Relaxed structures: Cmcm NbB(001) on I4/mmm Ba2ZrO4(001)

5 cells of NbB(001) on 4 of Ba2ZrO4(001), with [010] along [010]; the film is strained by +1.6% and −4.1% in the plane and +0.6% along its normal. The learned potential PET-MAD placed the film on the substrate, for up to three pairs of terminations. DFT then relaxed up to 6 Å on each side of the interface, with the rest of the substrate held and the rest of the film rigid, and the same atoms of each slab alone.

The interface (40 B, 24 Ba, 40 Nb, 48 O and 12 Zr atoms), relaxed in r2SCAN+rVV10:
164
Lattice="-8.3632 0 0 -4.1816 -8.3632 0 0 0 44.8" pbc="T T F"
O -8.375 -8.359 6.885
O -4.193 -8.359 6.885
O -8.375 -4.177 6.885
O -4.193 -4.177 6.885
Ba -10.451 -6.27 7.003
Ba -6.269 -6.27 7.003
Ba -6.269 -2.088 7.003
Ba -2.087 -2.088 7.003
Zr -8.366 -8.361 8.949
Zr -4.185 -8.361 8.949
Zr -8.366 -4.179 8.949
Zr -4.185 -4.179 8.949
O -8.37 -6.27 8.955
O -4.188 -6.27 8.955
O -6.277 -4.185 8.953
O -2.095 -4.185 8.953
O -8.37 -2.088 8.955
O -4.188 -2.088 8.955
O -6.277 -0.003 8.953
O -2.095 -0.003 8.953
Ba -10.457 -6.272 10.958
Ba -6.276 -6.272 10.958
Ba -6.276 -2.09 10.958
Ba -2.094 -2.09 10.958
O -8.369 -8.355 11.099
O -4.187 -8.355 11.099
O -8.369 -4.173 11.099
O -4.187 -4.173 11.099
O -10.454 -6.272 13.562
O -6.272 -6.272 13.562
O -6.272 -2.091 13.562
O -2.091 -2.091 13.562
Ba -8.363 -4.182 13.699
Ba -4.182 -4.182 13.699
Ba -4.182 0 13.699
Ba 0 0 13.699
Zr -10.454 -6.272 15.681
O -8.363 -6.272 15.681
Zr -6.272 -6.272 15.681
O -4.182 -6.272 15.681
O -6.272 -4.182 15.681
O -2.091 -4.182 15.681
O -8.363 -2.091 15.681
Zr -6.272 -2.091 15.681
O -4.182 -2.091 15.681
Zr -2.091 -2.091 15.681
O -6.272 0 15.681
O -2.091 0 15.681
Ba -8.363 -4.182 17.663
Ba -4.182 -4.182 17.663
Ba -4.182 0 17.663
Ba 0 0 17.663
O -10.454 -6.272 17.8
O -6.272 -6.272 17.8
O -6.272 -2.091 17.8
O -2.091 -2.091 17.8
O -8.364 -8.357 20.27
O -4.195 -8.323 20.328
O -8.367 -4.201 20.273
O -4.195 -4.235 20.331
Ba -10.496 -6.276 20.405
Ba -6.256 -6.277 20.423
Ba -6.291 -2.096 20.41
Ba -2.103 -2.094 20.41
Zr -8.379 -8.356 22.344
O -8.389 -6.28 22.3
O -8.399 -2.124 22.31
O -4.213 -2.071 22.306
O -6.287 -8.357 22.392
Zr -8.381 -4.202 22.351
O -6.288 -4.199 22.393
Zr -4.2 -4.167 22.436
O -2.109 -4.193 22.373
O -6.289 -0.002 22.363
Zr -0.018 -0.025 22.439
O -4.221 -6.277 22.565
Ba -10.428 -6.285 24.257
Ba -6.321 -2.13 24.28
Ba -2.141 -2.054 24.288
Ba -6.361 -6.281 24.406
O -8.378 -8.188 24.548
O -8.375 -4.391 24.547
O -4.137 -3.795 24.575
O -8.309 -0.386 24.563
Nb -8.47 -8.044 26.671
Nb -8.47 -4.553 26.669
Nb -4.261 -3.126 26.723
Nb -8.437 -1.115 26.734
B -5.949 -7.936 26.974
B -10.056 -6.305 26.98
Nb -4.244 -6.306 26.96
B -5.95 -4.672 26.975
B -1.69 -2.911 26.961
B -5.879 -1.334 26.962
Nb -6.674 -2.953 28.339
Nb -2.495 -1.291 28.338
Nb -10.836 -7.987 28.36
B -4.94 -7.985 28.434
B -9.067 -6.304 28.396
Nb -6.694 -6.301 28.368
B -4.94 -4.628 28.433
Nb -2.477 -4.617 28.358
B -9.069 -2.934 28.394
B -4.892 -1.311 28.392
Nb -8.421 -7.985 29.971
B -5.953 -7.981 30.005
B -10.131 -6.306 30.007
Nb -4.241 -6.305 29.985
Nb -8.421 -4.628 29.972
B -5.952 -4.63 30.006
Nb -4.237 -2.958 29.97
B -1.77 -2.957 30.001
Nb -8.42 -1.288 29.972
B -5.952 -1.293 30.004
Nb -10.845 -7.981 31.571
B -4.941 -7.979 31.58
B -9.12 -6.306 31.575
Nb -6.665 -6.303 31.576
B -4.941 -4.629 31.579
Nb -2.481 -4.628 31.57
B -9.12 -2.958 31.574
Nb -6.663 -2.962 31.572
B -4.94 -1.288 31.574
Nb -2.481 -1.286 31.571
Nb -8.408 -7.979 33.159
B -5.948 -7.975 33.159
B -10.13 -6.302 33.159
Nb -4.226 -6.306 33.159
Nb -8.408 -4.633 33.159
B -5.948 -4.63 33.159
Nb -4.226 -2.961 33.159
B -1.766 -2.957 33.159
Nb -8.408 -1.288 33.159
B -5.948 -1.284 33.159
B -4.934 -7.979 34.734
B -9.116 -6.306 34.734
B -4.934 -4.633 34.734
B -9.116 -2.961 34.734
B -4.934 -1.288 34.734
Nb -10.833 -7.979 34.759
Nb -6.652 -6.306 34.759
Nb -2.47 -4.633 34.759
Nb -6.652 -2.961 34.759
Nb -2.47 -1.288 34.759
B -5.963 -7.979 36.322
B -10.145 -6.306 36.322
B -5.963 -4.633 36.322
B -1.781 -2.961 36.322
B -5.963 -1.288 36.322
Nb -8.393 -7.979 36.377
Nb -4.212 -6.306 36.377
Nb -8.393 -4.634 36.377
Nb -4.212 -2.961 36.377
Nb -8.393 -1.289 36.377
B -5.001 -7.979 37.813
B -9.183 -6.306 37.813
B -5.001 -4.634 37.813
B -9.183 -2.961 37.813
B -5.001 -1.288 37.813
Nb -10.773 -7.979 37.91
Nb -6.591 -6.307 37.91
Nb -2.409 -4.634 37.91
Nb -6.591 -2.961 37.91
Nb -2.409 -1.289 37.91

The strained slab of Cmcm NbB(001) alone (40 B and 40 Nb atoms), relaxed in r2SCAN+rVV10:
80
Lattice="-8.3632 0 0 -4.1816 -8.3632 0 0 0 25.6" pbc="T T F"
Nb -8.488 -7.98 7.291
Nb -4.307 -6.308 7.291
Nb -8.488 -4.635 7.291
Nb -4.307 -2.962 7.291
Nb -8.488 -1.29 7.291
B -5.92 -7.98 7.368
B -10.102 -6.308 7.368
B -5.92 -4.635 7.368
B -1.739 -2.962 7.368
B -5.92 -1.29 7.368
Nb -10.889 -7.976 8.796
Nb -6.707 -6.303 8.796
Nb -2.525 -4.631 8.796
Nb -6.707 -2.958 8.796
Nb -2.526 -1.285 8.796
B -4.947 -7.983 8.851
B -9.129 -6.31 8.851
B -4.947 -4.638 8.851
B -9.129 -2.965 8.851
B -4.948 -1.292 8.851
Nb -8.459 -7.985 10.415
B -5.987 -7.982 10.436
B -10.169 -6.31 10.436
Nb -4.277 -6.312 10.415
Nb -8.459 -4.639 10.415
B -5.987 -4.637 10.436
Nb -4.277 -2.967 10.415
B -1.806 -2.965 10.436
Nb -8.459 -1.294 10.415
B -5.987 -1.292 10.436
Nb -10.879 -7.979 12.01
B -4.975 -7.982 12.017
B -9.157 -6.309 12.017
Nb -6.697 -6.307 12.01
B -4.975 -4.637 12.017
Nb -2.515 -4.634 12.01
B -9.157 -2.964 12.017
Nb -6.697 -2.961 12.01
B -4.975 -1.292 12.017
Nb -2.515 -1.289 12.01
Nb -8.441 -7.983 13.596
B -5.981 -7.979 13.595
B -10.163 -6.306 13.595
Nb -4.26 -6.31 13.596
Nb -8.441 -4.638 13.596
B -5.981 -4.634 13.595
Nb -4.26 -2.965 13.596
B -1.8 -2.961 13.595
Nb -8.441 -1.292 13.596
B -5.981 -1.288 13.595
Nb -10.867 -7.983 15.196
B -4.967 -7.983 15.17
B -9.149 -6.31 15.17
Nb -6.685 -6.31 15.196
B -4.967 -4.638 15.17
Nb -2.503 -4.638 15.196
B -9.149 -2.965 15.17
Nb -6.685 -2.965 15.196
B -4.967 -1.292 15.17
Nb -2.503 -1.292 15.196
Nb -8.427 -7.983 16.813
B -5.996 -7.983 16.758
B -10.178 -6.31 16.758
Nb -4.245 -6.311 16.813
Nb -8.427 -4.638 16.813
B -5.996 -4.638 16.758
Nb -4.245 -2.965 16.813
B -1.815 -2.965 16.758
Nb -8.427 -1.293 16.813
B -5.996 -1.292 16.758
B -5.035 -7.983 18.249
B -9.216 -6.31 18.249
B -5.035 -4.638 18.249
B -9.216 -2.965 18.249
B -5.035 -1.292 18.249
Nb -10.806 -7.983 18.346
Nb -6.624 -6.311 18.346
Nb -2.443 -4.638 18.346
Nb -6.624 -2.966 18.346
Nb -2.443 -1.293 18.346
